Relaxed structures: Fm-3m Pd(110) on R-3m TlErS2(0001)

5 cells of Pd(110) on 4 of TlErS2(0001), with [001] along [11-20]; the film is strained by +1.2% and −0.8% in the plane and −0.2% along its normal. The learned potential PET-MAD placed the film on the substrate, for up to three pairs of terminations. DFT then relaxed up to 6 Å on each side of the interface, with the rest of the substrate held and the rest of the film rigid, and the same atoms of each slab alone.

The interface (Er12Pd45S24Tl12), relaxed in r2SCAN+rVV10:
93
Lattice="-1.9727 3.4168 0 -11.8361 -6.8336 0 0 0 48" pbc="T T F"
Tl -9.956 -3.468 7.08
Tl -4.038 -0.051 7.08
S -7.927 -4.573 8.943
S -2.01 -1.156 8.943
S -11.812 -4.535 9.008
S -5.894 -1.118 9.008
Er -7.878 -2.268 10.448
Er -1.96 1.149 10.448
Er -9.88 -5.7 10.525
Er -3.962 -2.283 10.525
S -9.833 -3.393 12.015
S -5.951 -3.43 11.995
S -3.915 0.024 12.015
S -0.033 -0.014 11.995
Tl -11.836 -4.556 14.246
Tl -7.891 -4.556 14.246
Tl -5.918 -1.139 14.246
Tl -1.973 -1.139 14.246
S -9.863 -5.695 16.503
S -7.891 -2.278 16.503
S -3.945 -2.278 16.503
S -1.973 1.139 16.503
Er -9.863 -3.417 17.981
Er -5.918 -3.417 17.981
Er -3.945 0 17.981
Er 0 0 17.981
S -11.836 -4.556 19.459
S -7.891 -4.556 19.459
S -5.918 -1.139 19.459
S -1.973 -1.139 19.459
Tl -9.863 -5.695 21.716
Tl -7.891 -2.278 21.716
Tl -3.945 -2.278 21.716
Tl -1.973 1.139 21.716
S -7.91 -0.017 23.839
S -3.856 0.048 23.916
S -9.988 -3.495 24.008
S -13.699 -3.364 24.192
Er -5.858 -1.113 25.243
Er -9.923 -1.179 25.346
Er -3.88 2.31 25.491
Er -11.84 -4.57 25.767
S -7.822 -2.241 26.608
S -5.969 1.102 26.768
S -2.05 1.091 27.044
S -11.703 -2.221 27.217
Tl -4.075 -0.167 28.761
Tl -8.745 -2.867 28.874
Pd -11.203 -2.004 29.663
Pd -13.466 -3.32 30.112
Pd -6.356 0.784 30.098
Pd -3.941 2.183 30.178
Pd -8.696 -0.561 30.266
Pd -11.289 -4.339 31.318
Pd -8.955 -2.99 31.538
Pd -6.54 -1.598 31.468
Pd -4.178 -0.234 31.549
Pd -1.797 1.14 31.453
Pd -11.143 -1.976 32.715
Pd -13.466 -3.319 32.826
Pd -8.744 -0.592 32.924
Pd -6.37 0.777 32.863
Pd -3.979 2.159 32.887
Pd -11.301 -4.347 34.159
Pd -8.973 -3.002 34.217
Pd -6.573 -1.617 34.221
Pd -4.202 -0.248 34.238
Pd -1.829 1.122 34.218
Pd -13.484 -3.329 35.59
Pd -11.117 -1.962 35.59
Pd -8.749 -0.596 35.59
Pd -6.382 0.771 35.59
Pd -4.015 2.138 35.59
Pd -11.313 -4.353 36.93
Pd -8.946 -2.987 36.93
Pd -6.579 -1.62 36.93
Pd -4.211 -0.253 36.93
Pd -1.844 1.113 36.93
Pd -13.477 -3.325 38.295
Pd -11.11 -1.958 38.295
Pd -8.743 -0.591 38.295
Pd -6.376 0.775 38.295
Pd -4.008 2.142 38.295
Pd -11.307 -4.352 39.705
Pd -8.94 -2.985 39.705
Pd -6.573 -1.618 39.705
Pd -4.206 -0.252 39.705
Pd -1.838 1.115 39.705
Pd -13.478 -3.329 40.962
Pd -11.11 -1.962 40.962
Pd -8.743 -0.596 40.962
Pd -6.376 0.771 40.962
Pd -4.009 2.138 40.962

The strained slab of Fm-3m Pd(110) alone (Pd45), relaxed in r2SCAN+rVV10:
45
Lattice="-1.9727 3.4168 0 -11.8361 -6.8336 0 0 0 24" pbc="T T F"
Pd -13.468 -3.327 6.622
Pd -11.101 -1.96 6.622
Pd -8.734 -0.594 6.622
Pd -6.367 0.773 6.622
Pd -3.999 2.14 6.622
Pd -11.299 -4.352 7.859
Pd -8.932 -2.985 7.859
Pd -6.565 -1.619 7.859
Pd -4.198 -0.252 7.859
Pd -1.83 1.115 7.859
Pd -13.47 -3.327 9.277
Pd -11.103 -1.961 9.277
Pd -8.736 -0.594 9.277
Pd -6.369 0.773 9.277
Pd -4.002 2.14 9.277
Pd -11.302 -4.353 10.634
Pd -8.934 -2.986 10.634
Pd -6.567 -1.619 10.634
Pd -4.2 -0.253 10.634
Pd -1.833 1.114 10.634
Pd -13.472 -3.328 12.007
Pd -11.105 -1.961 12.007
Pd -8.737 -0.595 12.007
Pd -6.37 0.772 12.007
Pd -4.003 2.139 12.007
Pd -11.301 -4.352 13.347
Pd -8.934 -2.986 13.347
Pd -6.567 -1.619 13.347
Pd -4.199 -0.252 13.347
Pd -1.832 1.114 13.347
Pd -13.465 -3.324 14.712
Pd -11.098 -1.957 14.712
Pd -8.731 -0.59 14.712
Pd -6.363 0.776 14.712
Pd -3.996 2.143 14.712
Pd -11.295 -4.351 16.122
Pd -8.928 -2.984 16.122
Pd -6.561 -1.618 16.122
Pd -4.194 -0.251 16.122
Pd -1.826 1.116 16.122
Pd -13.466 -3.328 17.379
Pd -11.098 -1.962 17.379
Pd -8.731 -0.595 17.379
Pd -6.364 0.772 17.379
Pd -3.997 2.139 17.379
